Relaxed structures from a DFT study of an adatom of P on free-standing monolayer phosphorene

They can include metastable forms and reference structures, such as a clean host or a free molecule. Learned potentials proposed many of the starting structures, and made any amorphous part.

A slab (P145, charge -1), relaxed in r2SCAN+rVV10:
145
Lattice="19.7268 0 0 0 27.5215 0 0 0 18" pbc="T T F"
P 1.649 7.294 7.243
P 4.936 7.293 7.243
P 8.221 7.293 7.241
P 11.507 7.295 7.239
P 14.791 7.296 7.238
P 18.082 7.295 7.242
P 0.002 8.762 7.218
P 3.293 8.764 7.222
P 6.579 8.765 7.222
P 9.863 8.764 7.222
P 13.148 8.768 7.219
P 16.437 8.765 7.218
P 1.64 11.887 7.203
P 4.926 11.884 7.202
P 8.215 11.881 7.2
P 11.508 11.883 7.2
P 14.797 11.886 7.2
P 18.082 11.888 7.203
P -0.002 13.359 7.201
P 3.284 13.356 7.2
P 6.571 13.352 7.198
P 9.86 13.35 7.199
P 13.151 13.355 7.196
P 16.439 13.359 7.198
P 11.502 16.45 7.215
P 1.633 16.492 7.238
P 4.918 16.478 7.225
P 8.213 16.457 7.218
P 14.8 16.481 7.223
P 18.086 16.494 7.237
P 6.574 17.934 7.234
P 9.86 17.923 7.224
P 13.14 17.932 7.232
P 3.279 17.957 7.247
P 16.441 17.961 7.247
P 14.773 20.961 7.24
P 1.657 2.73 7.339
P 4.933 2.704 7.336
P 8.225 2.697 7.325
P 11.512 2.698 7.321
P 14.802 2.713 7.322
P 18.073 2.74 7.309
P 0.008 4.196 7.286
P 3.309 4.197 7.289
P 6.582 4.166 7.303
P 9.868 4.167 7.297
P 13.149 4.174 7.293
P 16.422 4.21 7.27
P 19.724 17.971 7.267
P 4.93 21.023 7.274
P 8.217 21.047 7.269
P 11.507 21.041 7.269
P 3.297 22.514 7.33
P 6.567 22.506 7.292
P 9.865 22.512 7.285
P 13.169 22.482 7.279
P 16.396 22.488 7.333
P 8.23 25.654 7.34
P 11.534 25.651 7.337
P 0.01 27.053 7.289
P 9.882 27.116 7.35
P 1.596 21.118 7.36
P 18.113 21.11 7.356
P 4.934 25.646 7.387
P 14.832 25.633 7.415
P 3.279 27.102 7.414
P 6.578 27.116 7.365
P 13.191 27.109 7.371
P 16.48 27.093 7.449
P 19.71 22.634 7.502
P 1.661 25.62 7.526
P 18.11 25.626 7.634
P 19.719 0.499 9.286
P 1.647 6.506 9.344
P 4.939 6.507 9.346
P 8.224 6.501 9.343
P 11.509 6.503 9.34
P 14.792 6.507 9.34
P 18.082 6.507 9.343
P -0.001 9.603 9.3
P 3.287 9.604 9.303
P 6.575 9.605 9.304
P 9.863 9.606 9.304
P 13.151 9.606 9.302
P 16.438 9.604 9.301
P 1.642 11.071 9.296
P 4.931 11.072 9.295
P 8.218 11.074 9.294
P 11.507 11.075 9.294
P 14.795 11.074 9.294
P 18.082 11.072 9.295
P 3.282 14.168 9.294
P 6.569 14.164 9.291
P 9.858 14.154 9.293
P 13.152 14.166 9.289
P 16.437 14.171 9.292
P 19.723 14.172 9.296
P 1.641 15.639 9.315
P 4.927 15.635 9.306
P 8.217 15.626 9.302
P 11.5 15.626 9.3
P 14.793 15.639 9.305
P 18.08 15.64 9.315
P 3.283 18.744 9.35
P 6.577 18.727 9.332
P 9.86 18.724 9.321
P 13.141 18.716 9.331
P 16.435 18.745 9.35
P 8.22 20.194 9.345
P 11.502 20.189 9.347
P 14.776 20.199 9.34
P 6.582 0.436 9.445
P 9.878 0.426 9.435
P 13.172 0.442 9.447
P 4.939 1.911 9.441
P 8.234 1.898 9.424
P 11.517 1.901 9.421
P 14.802 1.931 9.431
P 18.064 1.992 9.418
P 0.001 5.038 9.362
P 3.294 5.039 9.365
P 6.58 5.034 9.374
P 9.867 5.032 9.368
P 13.152 5.034 9.367
P 16.436 5.039 9.354
P 19.721 18.75 9.376
P 1.644 20.216 9.416
P 4.937 20.2 9.357
P 18.074 20.221 9.417
P 3.311 23.295 9.417
P 6.591 23.313 9.39
P 9.877 23.318 9.377
P 13.177 23.296 9.38
P 16.465 23.252 9.391
P 4.944 24.766 9.449
P 8.232 24.781 9.407
P 11.536 24.765 9.396
P 3.29 0.443 9.482
P 16.457 0.467 9.498
P 1.682 1.964 9.451
P 14.846 24.717 9.462
P 0.018 23.373 9.636
P 1.695 24.832 9.637
P 18.205 25.033 9.786
P 19.556 26.636 10.804

A slab (P145, charge -1), relaxed in r2SCAN+rVV10:
145
Lattice="19.7268 0 0 0 27.5215 0 0 0 18" pbc="T T F"
P 3.308 4.217 7.242
P 1.647 7.304 7.238
P 4.938 7.306 7.234
P 8.222 7.305 7.235
P 11.508 7.303 7.237
P 14.793 7.302 7.238
P 18.081 7.303 7.239
P 0.001 8.772 7.228
P 3.292 8.774 7.228
P 6.581 8.778 7.229
P 9.866 8.774 7.232
P 13.15 8.774 7.231
P 16.437 8.773 7.23
P 1.647 11.892 7.237
P 4.933 11.89 7.234
P 8.222 11.888 7.234
P 11.514 11.885 7.233
P 14.803 11.888 7.235
P 18.089 11.891 7.237
P 0.005 13.363 7.24
P 3.29 13.362 7.238
P 6.578 13.359 7.236
P 9.869 13.353 7.238
P 13.158 13.356 7.237
P 16.445 13.36 7.239
P 4.957 20.949 7.245
P 1.657 2.746 7.273
P 4.928 2.719 7.285
P 8.216 2.703 7.284
P 11.503 2.702 7.287
P 14.796 2.709 7.298
P 18.073 2.734 7.301
P 6.58 4.18 7.265
P 9.861 4.173 7.268
P 13.147 4.172 7.274
P 16.42 4.203 7.26
P 19.721 4.201 7.257
P 8.228 16.442 7.252
P 1.643 16.487 7.274
P 4.929 16.474 7.26
P 11.517 16.45 7.254
P 14.811 16.472 7.26
P 18.097 16.486 7.273
P 6.59 17.925 7.26
P 9.87 17.915 7.251
P 13.156 17.927 7.262
P 0.006 17.964 7.295
P 3.289 17.953 7.275
P 16.45 17.951 7.275
P 8.222 21.03 7.274
P 11.513 21.036 7.272
P 14.799 21.015 7.279
P 3.334 22.478 7.326
P 6.56 22.471 7.271
P 9.864 22.501 7.276
P 13.161 22.497 7.283
P 16.433 22.506 7.323
P 8.194 25.646 7.304
P 11.498 25.648 7.306
P 19.718 27.047 7.254
P 6.537 27.104 7.334
P 9.845 27.112 7.31
P 13.15 27.112 7.324
P 1.617 21.1 7.361
P 18.133 21.109 7.364
P 4.896 25.627 7.385
P 14.793 25.641 7.352
P 3.249 27.088 7.414
P 16.449 27.096 7.374
P 0.02 22.626 7.492
P 18.068 25.615 7.493
P 1.618 25.621 7.607
P 0.012 0.501 9.247
P 0.002 5.03 9.339
P 3.293 5.032 9.331
P 6.577 5.026 9.345
P 9.862 5.024 9.345
P 16.435 5.031 9.342
P 1.647 6.499 9.332
P 4.938 6.499 9.328
P 8.221 6.494 9.329
P 11.505 6.493 9.331
P 14.79 6.498 9.333
P 18.082 6.498 9.333
P 0.003 9.594 9.317
P 3.291 9.596 9.318
P 6.579 9.597 9.319
P 9.866 9.598 9.321
P 13.154 9.596 9.32
P 16.442 9.595 9.319
P 1.647 11.064 9.324
P 4.934 11.065 9.323
P 8.222 11.067 9.323
P 11.511 11.066 9.322
P 14.799 11.064 9.323
P 18.087 11.063 9.324
P 0.006 14.171 9.336
P 3.292 14.171 9.334
P 6.577 14.166 9.331
P 9.872 14.153 9.334
P 13.161 14.164 9.331
P 16.447 14.168 9.334
P 4.936 15.639 9.345
P 8.229 15.626 9.34
P 11.513 15.627 9.341
P 14.803 15.636 9.344
P 9.87 18.73 9.343
P 6.557 0.441 9.407
P 9.851 0.425 9.393
P 13.146 0.435 9.403
P 16.437 0.442 9.44
P 4.928 1.93 9.392
P 8.211 1.9 9.381
P 11.495 1.897 9.383
P 14.789 1.91 9.4
P 1.666 1.992 9.38
P 18.046 1.961 9.411
P 13.149 5.025 9.35
P 1.649 15.641 9.355
P 18.088 15.639 9.353
P 6.589 18.722 9.354
P 13.153 18.733 9.354
P 0.009 18.757 9.399
P 3.295 18.752 9.373
P 16.446 18.751 9.372
P 1.656 20.229 9.429
P 4.954 20.205 9.352
P 8.227 20.196 9.358
P 11.509 20.201 9.355
P 14.792 20.208 9.369
P 18.086 20.223 9.427
P 3.264 23.255 9.377
P 6.551 23.302 9.366
P 9.852 23.325 9.361
P 13.136 23.321 9.374
P 16.415 23.302 9.404
P 4.881 24.722 9.438
P 8.192 24.771 9.369
P 11.495 24.789 9.379
P 14.783 24.774 9.421
P 3.272 0.466 9.461
P 19.711 23.378 9.62
P 18.031 24.836 9.609
P 1.52 25.044 9.762
P 0.181 26.645 10.772

A slab (P145, charge -1), relaxed in r2SCAN+rVV10:
145
Lattice="19.7268 0 0 0 27.5215 0 0 0 18" pbc="T T F"
P 1.643 11.881 7.116
P 4.93 11.885 7.11
P 8.22 11.887 7.107
P 11.507 11.887 7.107
P 14.797 11.885 7.11
P 18.084 11.881 7.116
P 0 13.355 7.114
P 3.285 13.357 7.111
P 6.574 13.358 7.107
P 9.863 13.361 7.106
P 13.153 13.358 7.107
P 16.442 13.357 7.111
P 0 8.718 7.225
P 3.285 8.725 7.215
P 6.587 8.749 7.192
P 9.863 8.733 7.201
P 13.139 8.75 7.191
P 16.442 8.726 7.214
P 1.643 16.507 7.185
P 4.932 16.503 7.182
P 8.222 16.495 7.179
P 11.504 16.495 7.178
P 14.795 16.502 7.181
P 18.084 16.506 7.185
P 3.288 17.976 7.249
P 6.581 17.968 7.245
P 9.863 17.968 7.24
P 13.145 17.968 7.243
P 16.438 17.975 7.247
P 1.646 7.249 7.32
P 18.081 7.249 7.318
P 4.946 7.271 7.273
P 8.219 7.264 7.277
P 11.507 7.265 7.276
P 14.78 7.272 7.271
P 0 17.979 7.252
P 4.957 21.068 7.428
P 8.223 21.116 7.447
P 11.503 21.116 7.446
P 14.77 21.069 7.426
P 6.57 4.112 7.547
P 9.863 4.102 7.538
P 13.156 4.111 7.545
P 3.301 4.158 7.54
P 16.426 4.157 7.538
P 1.644 21.098 7.456
P 18.082 21.098 7.455
P 6.571 22.569 7.544
P 13.156 22.569 7.543
P 0 4.177 7.572
P 3.314 22.541 7.556
P 16.413 22.542 7.556
P 0 22.571 7.598
P 9.863 22.583 7.554
P 8.212 2.647 7.659
P 11.514 2.647 7.658
P 1.628 2.699 7.735
P 4.915 2.661 7.676
P 14.811 2.661 7.674
P 18.1 2.699 7.734
P 8.199 25.668 7.745
P 11.528 25.668 7.745
P 4.862 25.704 7.849
P 14.864 25.704 7.849
P 6.541 27.128 7.812
P 9.863 27.123 7.763
P 13.185 27.128 7.813
P 1.637 25.585 7.867
P 18.09 25.585 7.868
P 3.191 27.136 7.945
P 16.535 27.136 7.945
P 0 26.984 8.416
P 1.646 11.098 9.221
P 4.934 11.102 9.213
P 8.222 11.107 9.21
P 11.505 11.106 9.211
P 14.792 11.102 9.213
P 18.08 11.098 9.221
P 9.863 14.146 9.208
P 0 14.153 9.214
P 3.287 14.152 9.212
P 6.576 14.15 9.208
P 13.151 14.15 9.208
P 16.439 14.152 9.211
P 1.644 15.617 9.247
P 4.932 15.616 9.244
P 8.221 15.613 9.242
P 11.506 15.613 9.241
P 14.794 15.616 9.243
P 18.082 15.617 9.247
P 0 9.636 9.273
P 3.293 9.636 9.267
P 6.581 9.641 9.251
P 9.863 9.641 9.254
P 13.146 9.641 9.25
P 16.434 9.636 9.266
P 4.948 6.604 9.41
P 8.222 6.578 9.418
P 11.505 6.578 9.417
P 14.779 6.604 9.408
P 0 18.677 9.387
P 3.293 18.674 9.382
P 6.587 18.666 9.377
P 9.864 18.68 9.371
P 13.14 18.666 9.375
P 16.433 18.674 9.38
P 6.575 5.123 9.548
P 9.864 5.116 9.538
P 13.152 5.124 9.547
P 1.663 6.595 9.469
P 18.063 6.595 9.467
P 1.649 20.138 9.482
P 4.946 20.13 9.464
P 8.221 20.141 9.47
P 11.506 20.141 9.469
P 14.781 20.13 9.462
P 18.077 20.138 9.481
P 0 5.14 9.588
P 3.317 5.138 9.563
P 16.41 5.138 9.56
P 3.333 23.142 9.708
P 16.393 23.142 9.707
P 6.585 23.254 9.69
P 9.863 23.274 9.691
P 13.142 23.253 9.689
P 9.863 0.463 9.836
P 8.218 1.94 9.792
P 11.508 1.94 9.791
P 4.917 1.955 9.818
P 14.809 1.956 9.817
P 0 23.176 9.753
P 4.915 24.682 9.849
P 8.214 24.736 9.782
P 11.513 24.736 9.782
P 14.811 24.682 9.849
P 6.56 0.478 9.869
P 13.166 0.478 9.87
P 1.826 2.354 9.924
P 17.9 2.354 9.923
P 1.7 24.605 9.866
P 18.027 24.605 9.867
P 3.175 0.577 10.005
P 16.551 0.578 10.005
P 0.001 26.935 10.586
P 0 1.522 10.894

A slab (P145, charge -1, net moment 2 μB), relaxed in r2SCAN+rVV10:
145
Lattice="19.7268 0 0 0 27.5215 0 0 0 18" pbc="T T F"
P 1.665 2.733 7.338
P 4.945 2.75 7.283
P 8.232 2.727 7.298
P 11.522 2.705 7.324
P -0.002 4.176 7.341
P 3.3 4.219 7.292
P 6.6 4.212 7.285
P 9.886 4.185 7.305
P 13.172 4.167 7.333
P 16.451 4.167 7.349
P 1.643 7.298 7.312
P 4.937 7.305 7.297
P 8.228 7.304 7.296
P 11.514 7.295 7.305
P 14.799 7.291 7.316
P 18.083 7.291 7.32
P 3.286 8.768 7.296
P 6.582 8.773 7.291
P 9.874 8.769 7.296
P 13.157 8.764 7.303
P 16.44 8.761 7.307
P 19.723 8.763 7.304
P 1.636 11.886 7.298
P 4.924 11.887 7.295
P 8.213 11.886 7.294
P 11.5 11.885 7.296
P 14.788 11.886 7.297
P 18.076 11.886 7.299
P 3.279 13.355 7.3
P 6.568 13.355 7.298
P 9.856 13.355 7.298
P 13.143 13.354 7.297
P 16.431 13.354 7.299
P 19.719 13.355 7.301
P 1.629 16.478 7.317
P 4.913 16.479 7.318
P 8.199 16.472 7.313
P 11.482 16.468 7.308
P 14.775 16.467 7.305
P 18.069 16.474 7.311
P 3.271 17.95 7.335
P 6.557 17.946 7.329
P 9.841 17.941 7.317
P 13.128 17.934 7.31
P 16.419 17.937 7.314
P 19.711 17.945 7.33
P 11.469 21.049 7.317
P 14.755 21.022 7.3
P 18.062 21.031 7.322
P 8.182 21.066 7.344
P 9.832 22.528 7.332
P 13.122 22.506 7.308
P 16.407 22.487 7.299
P 8.205 25.645 7.332
P 11.495 25.642 7.325
P 14.783 25.638 7.331
P 1.632 25.66 7.314
P 6.563 27.117 7.328
P 9.853 27.114 7.324
P 13.143 27.111 7.332
P 19.712 27.09 7.27
P 14.812 2.695 7.359
P 18.098 2.692 7.39
P 1.625 21.071 7.366
P 4.904 21.059 7.355
P 3.261 22.544 7.406
P 6.54 22.534 7.364
P 19.692 22.523 7.379
P 4.913 25.65 7.357
P 18.066 25.625 7.384
P 3.278 27.128 7.374
P 16.433 27.104 7.351
P 0.11 0.413 9.337
P 9.857 0.428 9.415
P 13.148 0.41 9.432
P 6.571 0.456 9.408
P 4.945 1.937 9.379
P 8.224 1.908 9.398
P 11.51 1.887 9.421
P 1.699 1.96 9.447
P 0.01 5.018 9.426
P 3.303 5.023 9.394
P 6.586 5.018 9.387
P 9.87 5.013 9.4
P 13.158 5.01 9.422
P 16.446 5.012 9.434
P 1.655 6.487 9.412
P 4.946 6.491 9.395
P 8.23 6.485 9.394
P 11.514 6.479 9.405
P 14.8 6.48 9.419
P 18.089 6.483 9.422
P 3.287 9.594 9.391
P 6.575 9.593 9.388
P 9.863 9.595 9.392
P 13.15 9.595 9.397
P 16.435 9.596 9.398
P 19.724 9.595 9.396
P 1.642 11.062 9.393
P 4.93 11.061 9.39
P 8.218 11.062 9.39
P 11.506 11.064 9.393
P 14.792 11.065 9.395
P 18.079 11.063 9.395
P 3.276 14.171 9.4
P 6.563 14.169 9.398
P 9.85 14.169 9.398
P 13.138 14.171 9.396
P 16.425 14.173 9.397
P 19.713 14.173 9.399
P 1.632 15.639 9.406
P 4.92 15.638 9.406
P 8.206 15.638 9.404
P 11.492 15.638 9.401
P 14.78 15.641 9.399
P 18.068 15.64 9.403
P 16.408 18.748 9.413
P 3.266 18.755 9.436
P 6.555 18.755 9.431
P 9.84 18.756 9.417
P 13.124 18.752 9.409
P 19.7 18.753 9.432
P 1.619 20.222 9.448
P 4.911 20.225 9.443
P 8.197 20.225 9.433
P 11.483 20.223 9.413
P 14.767 20.22 9.404
P 18.051 20.217 9.419
P 13.124 23.332 9.406
P 16.401 23.305 9.391
P 9.839 23.352 9.426
P 8.199 24.826 9.432
P 11.491 24.811 9.418
P 14.775 24.784 9.414
P 1.502 24.871 9.402
P 3.316 0.447 9.467
P 16.44 0.38 9.454
P 14.807 1.867 9.457
P 18.082 1.861 9.494
P 19.654 23.304 9.489
P 3.264 23.372 9.5
P 6.542 23.37 9.46
P 18.025 24.801 9.487
P 4.905 24.851 9.46
P 0.744 26.428 10.73

A slab (P145, charge -1), relaxed in HSE06:
145
Lattice="19.7035 0 0 0 27.4992 0 0 0 18" pbc="T T F"
P 3.301 4.211 7.232
P 1.643 7.293 7.22
P 4.93 7.294 7.216
P 8.21 7.292 7.217
P 11.493 7.289 7.221
P 14.775 7.289 7.224
P 18.058 7.291 7.224
P -0.002 8.761 7.207
P 3.286 8.762 7.206
P 6.571 8.765 7.206
P 9.853 8.76 7.209
P 13.134 8.76 7.211
P 16.416 8.76 7.211
P 1.645 11.881 7.207
P 4.926 11.878 7.203
P 8.212 11.874 7.202
P 11.501 11.871 7.203
P 14.786 11.874 7.206
P 18.068 11.878 7.208
P 6.57 13.346 7.203
P 9.858 13.339 7.205
P 13.143 13.341 7.205
P 16.426 13.346 7.209
P 0.004 13.351 7.211
P 3.286 13.35 7.207
P 8.219 16.425 7.222
P 11.506 16.435 7.224
P 1.641 16.479 7.248
P 4.921 16.464 7.232
P 14.798 16.46 7.233
P 18.079 16.477 7.249
P 6.586 17.908 7.233
P 9.859 17.897 7.224
P 13.143 17.912 7.236
P 4.955 20.909 7.214
P 6.55 22.438 7.244
P 1.652 2.744 7.258
P 4.917 2.711 7.279
P 8.202 2.696 7.278
P 11.485 2.695 7.285
P 14.772 2.699 7.3
P 18.05 2.723 7.305
P 6.568 4.172 7.254
P 9.845 4.164 7.26
P 13.127 4.164 7.269
P 16.4 4.186 7.262
P 19.692 4.195 7.251
P 3.285 17.945 7.257
P 16.434 17.939 7.255
P 0.007 17.957 7.278
P 8.214 21.004 7.25
P 11.5 21.014 7.251
P 14.787 21.003 7.267
P 3.343 22.444 7.3
P 9.851 22.476 7.254
P 13.144 22.478 7.268
P 16.415 22.496 7.32
P 8.173 25.626 7.295
P 11.474 25.63 7.3
P 19.687 27.015 7.261
P 6.513 27.077 7.334
P 9.822 27.091 7.308
P 13.124 27.091 7.326
P 1.609 21.09 7.353
P 18.127 21.116 7.368
P 4.879 25.595 7.394
P 14.764 25.621 7.351
P 3.232 27.054 7.424
P 16.419 27.075 7.374
P 0.033 22.633 7.518
P 18.031 25.59 7.493
P 1.603 25.596 7.672
P -0.001 0.511 9.227
P 0 5.029 9.318
P 3.286 5.028 9.307
P 6.567 5.022 9.32
P 9.846 5.02 9.324
P 13.129 5.022 9.331
P 16.413 5.028 9.327
P 1.643 6.497 9.305
P 4.929 6.495 9.302
P 8.208 6.49 9.302
P 11.487 6.488 9.306
P 14.769 6.494 9.311
P 18.058 6.495 9.309
P 0.003 9.588 9.282
P 3.287 9.589 9.281
P 6.57 9.59 9.281
P 9.853 9.59 9.283
P 13.138 9.587 9.285
P 16.422 9.588 9.285
P 1.644 11.056 9.283
P 4.928 11.058 9.281
P 8.212 11.058 9.28
P 11.497 11.056 9.281
P 14.78 11.055 9.283
P 18.064 11.055 9.284
P 9.861 14.137 9.289
P 13.147 14.148 9.287
P 0.007 14.158 9.295
P 3.289 14.157 9.29
P 6.569 14.151 9.286
P 16.428 14.153 9.292
P 1.648 15.627 9.313
P 4.931 15.625 9.302
P 8.221 15.609 9.297
P 11.501 15.61 9.298
P 14.786 15.619 9.303
P 18.067 15.624 9.313
P 3.295 18.736 9.345
P 6.582 18.699 9.317
P 9.86 18.706 9.305
P 13.139 18.712 9.319
P 16.429 18.734 9.341
P 4.954 20.187 9.315
P 8.219 20.171 9.323
P 11.495 20.177 9.321
P 14.775 20.187 9.34
P 3.25 23.206 9.336
P 6.539 23.264 9.33
P 9.833 23.295 9.329
P 13.106 23.295 9.349
P 8.173 24.735 9.341
P 6.542 0.44 9.395
P 9.83 0.424 9.38
P 13.119 0.433 9.394
P 16.405 0.438 9.43
P 3.265 0.471 9.449
P 4.918 1.934 9.377
P 8.194 1.899 9.366
P 11.472 1.895 9.37
P 14.76 1.907 9.39
P 1.658 1.988 9.354
P 18.014 1.955 9.408
P 0.013 18.742 9.372
P 1.659 20.214 9.406
P 18.067 20.207 9.407
P 16.374 23.277 9.394
P 4.863 24.668 9.423
P 11.468 24.761 9.356
P 14.745 24.751 9.407
P 19.678 23.393 9.638
P 17.971 24.802 9.591
P 1.465 25.107 9.828
P 0.152 26.67 10.798

A slab (P145, charge -1), relaxed in HSE06:
145
Lattice="19.7035 0 0 0 27.4992 0 0 0 18" pbc="T T F"
P 1.641 11.861 7.111
P 4.924 11.864 7.105
P 8.211 11.866 7.103
P 11.493 11.866 7.103
P 14.779 11.864 7.105
P 18.063 11.861 7.111
P 0 13.333 7.099
P 3.281 13.335 7.095
P 6.567 13.336 7.091
P 9.852 13.339 7.09
P 13.137 13.336 7.091
P 16.422 13.335 7.096
P 8.213 16.477 7.149
P 11.491 16.477 7.149
P 0 8.703 7.241
P 3.281 8.71 7.232
P 6.58 8.732 7.213
P 9.852 8.716 7.222
P 13.124 8.732 7.213
P 16.422 8.71 7.232
P 1.641 16.488 7.155
P 4.926 16.485 7.152
P 14.778 16.485 7.152
P 18.063 16.488 7.155
P 6.573 17.95 7.213
P 13.13 17.95 7.213
P 0 17.961 7.22
P 3.285 17.957 7.216
P 9.852 17.95 7.209
P 16.419 17.957 7.216
P 1.644 7.236 7.344
P 8.21 7.25 7.308
P 11.494 7.25 7.308
P 18.059 7.236 7.344
P 4.941 7.257 7.299
P 14.763 7.257 7.3
P 1.642 21.086 7.431
P 4.949 21.057 7.404
P 8.213 21.101 7.424
P 11.49 21.101 7.424
P 14.754 21.057 7.405
P 18.062 21.085 7.431
P 3.309 22.528 7.541
P 16.394 22.528 7.541
P 6.563 22.554 7.529
P 9.852 22.567 7.539
P 13.14 22.554 7.53
P 6.562 4.106 7.587
P 9.852 4.097 7.58
P 13.142 4.105 7.587
P 0 4.174 7.602
P 3.297 4.152 7.574
P 16.407 4.152 7.575
P 0 22.558 7.581
P 8.203 2.643 7.699
P 11.501 2.643 7.699
P 4.909 2.656 7.712
P 14.795 2.656 7.714
P 1.626 2.698 7.765
P 18.078 2.697 7.766
P 8.189 25.653 7.759
P 11.515 25.653 7.759
P 6.532 27.11 7.839
P 9.852 27.107 7.79
P 13.172 27.11 7.84
P 1.632 25.563 7.882
P 18.071 25.563 7.884
P 4.853 25.688 7.865
P 14.85 25.687 7.866
P 3.182 27.116 7.972
P 16.521 27.116 7.972
P 0 26.952 8.446
P 1.644 11.094 9.209
P 4.928 11.098 9.203
P 8.212 11.103 9.201
P 11.492 11.103 9.201
P 14.776 11.098 9.203
P 18.06 11.094 9.209
P 0 14.143 9.181
P 3.284 14.142 9.178
P 6.568 14.14 9.175
P 9.852 14.136 9.175
P 13.136 14.14 9.175
P 16.42 14.142 9.178
P 1.642 15.607 9.207
P 4.927 15.605 9.204
P 8.211 15.602 9.202
P 11.492 15.602 9.202
P 14.777 15.605 9.204
P 18.061 15.607 9.207
P 0 9.632 9.271
P 3.289 9.632 9.266
P 6.573 9.637 9.253
P 9.852 9.638 9.257
P 13.131 9.638 9.253
P 16.415 9.632 9.266
P 6.578 18.647 9.333
P 13.125 18.647 9.333
P 0 18.659 9.342
P 3.289 18.655 9.337
P 9.852 18.659 9.329
P 16.414 18.655 9.337
P 4.941 6.6 9.428
P 8.212 6.574 9.439
P 11.492 6.574 9.439
P 14.763 6.6 9.429
P 1.647 20.118 9.44
P 4.939 20.11 9.424
P 8.211 20.12 9.431
P 11.493 20.12 9.431
P 14.764 20.11 9.424
P 18.056 20.118 9.441
P 1.661 6.591 9.483
P 18.043 6.591 9.483
P 0 5.137 9.605
P 3.312 5.133 9.583
P 6.566 5.121 9.574
P 9.852 5.113 9.566
P 13.138 5.121 9.574
P 16.392 5.134 9.583
P 0 23.142 9.731
P 3.33 23.107 9.688
P 16.374 23.107 9.688
P 6.577 23.22 9.668
P 9.852 23.241 9.67
P 13.126 23.22 9.668
P 4.908 1.947 9.841
P 8.208 1.931 9.818
P 11.495 1.931 9.819
P 14.796 1.947 9.843
P 4.91 24.645 9.843
P 14.794 24.644 9.844
P 8.204 24.701 9.775
P 11.499 24.701 9.775
P 6.55 0.472 9.889
P 9.852 0.456 9.857
P 13.153 0.472 9.89
P 1.824 2.346 9.945
P 17.879 2.346 9.946
P 1.697 24.569 9.861
P 18.007 24.568 9.863
P 3.166 0.57 10.022
P 16.537 0.57 10.022
P 0.001 26.9 10.609
P 0 1.509 10.91

A slab (P145, charge -2, net moment 1 μB), relaxed in r2SCAN+rVV10:
145
Lattice="19.7268 0 0 0 27.5215 0 0 0 18" pbc="T T F"
P 6.578 4.196 7.246
P 9.865 4.189 7.244
P 3.312 4.277 7.216
P 1.641 7.276 7.244
P 4.947 7.309 7.224
P 8.224 7.317 7.213
P 11.508 7.306 7.225
P 14.801 7.28 7.243
P 16.447 8.744 7.236
P 19.721 8.743 7.236
P 3.282 8.755 7.22
P 6.584 8.791 7.209
P 9.87 8.782 7.211
P 13.163 8.759 7.22
P 1.643 11.874 7.204
P 4.933 11.878 7.199
P 8.224 11.882 7.2
P 11.51 11.881 7.199
P 14.795 11.877 7.205
P 18.081 11.873 7.207
P -0.002 13.342 7.206
P 3.286 13.344 7.202
P 6.577 13.348 7.2
P 13.154 13.348 7.202
P 16.439 13.344 7.206
P 9.867 13.351 7.199
P 1.644 16.459 7.214
P 4.935 16.455 7.213
P 8.22 16.459 7.214
P 11.502 16.458 7.215
P 14.787 16.46 7.216
P 18.077 16.461 7.215
P 3.291 17.925 7.228
P 6.576 17.927 7.226
P 9.861 17.929 7.229
P 13.143 17.929 7.232
P 16.43 17.928 7.235
P 19.724 17.927 7.234
P 1.658 21.01 7.249
P 1.69 2.747 7.318
P 8.218 2.723 7.256
P 11.512 2.729 7.264
P 14.783 2.716 7.314
P 4.916 2.757 7.252
P 16.486 4.11 7.348
P 19.695 4.121 7.344
P 13.151 4.208 7.255
P 18.083 7.267 7.265
P 4.934 21.046 7.267
P 14.771 21.025 7.269
P 18.07 21.025 7.266
P 8.214 21.053 7.269
P 11.498 21.053 7.278
P 0.006 22.479 7.286
P 3.28 22.505 7.296
P 6.57 22.521 7.291
P 9.856 22.522 7.295
P 13.145 22.516 7.31
P 16.423 22.492 7.317
P 4.888 25.641 7.341
P 8.197 25.629 7.313
P 11.499 25.631 7.329
P 18.068 25.692 7.278
P 6.547 27.095 7.304
P 9.848 27.093 7.305
P 14.795 25.643 7.381
P 1.6 25.656 7.429
P 3.247 27.116 7.396
P 13.142 27.1 7.355
P 18.099 2.595 7.489
P 16.414 27.125 7.492
P 19.694 27.119 7.632
P 3.311 5.03 9.322
P 6.583 5.042 9.333
P 9.861 5.036 9.332
P 13.142 5.028 9.347
P 1.65 6.482 9.346
P 4.944 6.513 9.325
P 8.224 6.507 9.315
P 11.504 6.502 9.329
P 14.795 6.485 9.348
P 0.002 9.592 9.32
P 3.291 9.593 9.309
P 6.585 9.607 9.305
P 9.866 9.606 9.308
P 13.153 9.597 9.312
P 16.438 9.594 9.321
P 1.646 11.06 9.302
P 4.932 11.065 9.299
P 8.226 11.078 9.305
P 11.512 11.068 9.302
P 14.796 11.064 9.306
P 18.084 11.059 9.307
P -0.001 14.161 9.303
P 3.288 14.159 9.301
P 6.577 14.158 9.303
P 9.864 14.159 9.305
P 13.148 14.16 9.306
P 16.436 14.162 9.305
P 1.644 15.627 9.306
P 4.933 15.626 9.307
P 8.22 15.625 9.31
P 11.505 15.628 9.312
P 14.791 15.628 9.311
P 18.081 15.628 9.307
P -0.001 18.722 9.338
P 3.291 18.722 9.333
P 6.575 18.726 9.334
P 9.857 18.728 9.339
P 13.139 18.722 9.343
P 16.431 18.722 9.341
P 1.645 20.188 9.34
P 18.086 24.716 9.273
P 9.844 0.444 9.381
P 3.235 0.519 9.443
P 6.546 0.464 9.367
P 13.126 0.457 9.426
P 4.907 1.932 9.356
P 8.205 1.909 9.352
P 11.483 1.911 9.368
P 14.758 1.929 9.403
P 1.619 1.985 9.372
P 0.009 5.007 9.407
P 16.435 5.013 9.407
P 18.087 6.477 9.375
P 4.932 20.194 9.352
P 8.215 20.197 9.354
P 11.5 20.194 9.363
P 14.784 20.188 9.356
P 18.078 20.188 9.351
P 0.018 23.23 9.399
P 3.283 23.291 9.409
P 6.565 23.323 9.397
P 9.845 23.327 9.401
P 13.136 23.314 9.421
P 16.39 23.262 9.436
P 4.911 24.781 9.42
P 8.203 24.799 9.406
P 11.494 24.788 9.419
P 1.627 24.754 9.477
P 14.783 24.783 9.457
P 16.367 0.403 9.604
P 18.057 1.841 9.623
P 19.587 0.166 9.788
P 18.269 26.094 10.801
